Relaxed crystal structures

MgCdSeS (P3m1), relaxed in r2SCAN+rVV10:
{"group": "P3m1", "cell": {"a": 4.158, "c": 6.79}, "sites": [["Mg", "1a", 0, 0, 0], ["Cd", "1b", "1/3", "2/3", 0.4708], ["Se", "1a", 0, 0, 0.6208], ["S", "1b", "1/3", "2/3", 0.0972]]}

HfZrSeS5 (Pm), relaxed in r2SCAN+rVV10:
{"group": "Pm", "cell": {"a": 5.131, "b": 3.636, "c": 9.22, "beta": 97.88}, "sites": [["Hf", "1a", 0, 0, 0], ["Zr", "1b", 0.4267, 0.5, 0.6975], ["Se", "1a", 0.1695, 0, 0.504], ["S", "1a", 0.4755, 0, 0.9024], ["S", "1a", 0.6064, 0, 0.5358], ["S", "1b", 0.246, 0.5, 0.1679], ["S", "1b", 0.8415, 0.5, 0.171], ["S", "1b", 0.9516, 0.5, 0.7989]]}

Hg2SiSe2S2 (C2), relaxed in r2SCAN+rVV10:
{"group": "C2", "cell": {"a": 7.932, "b": 10.928, "c": 5.555, "beta": 135.13}, "sites": [["Si", "2a", 0, 0, 0], ["Hg", "2a", 0, 0.5076, 0], ["Hg", "2b", 0, 0.7571, 0.5], ["Se", "4c", 0.1801, 0.1354, 0.9239], ["S", "4c", 0.7584, 0.8826, 0.5699]]}

InGaSeS2 (R3m), relaxed in r2SCAN+rVV10:
{"group": "R3m", "cell": {"a": 3.803, "c": 27.604}, "sites": [["S", "3a", 0, 0, 0], ["Ga", "3a", 0, 0, 0.6996], ["S", "3a", 0, 0, 0.7799], ["In", "3a", 0, 0, 0.5044], ["Se", "3a", 0, 0, 0.223]]}
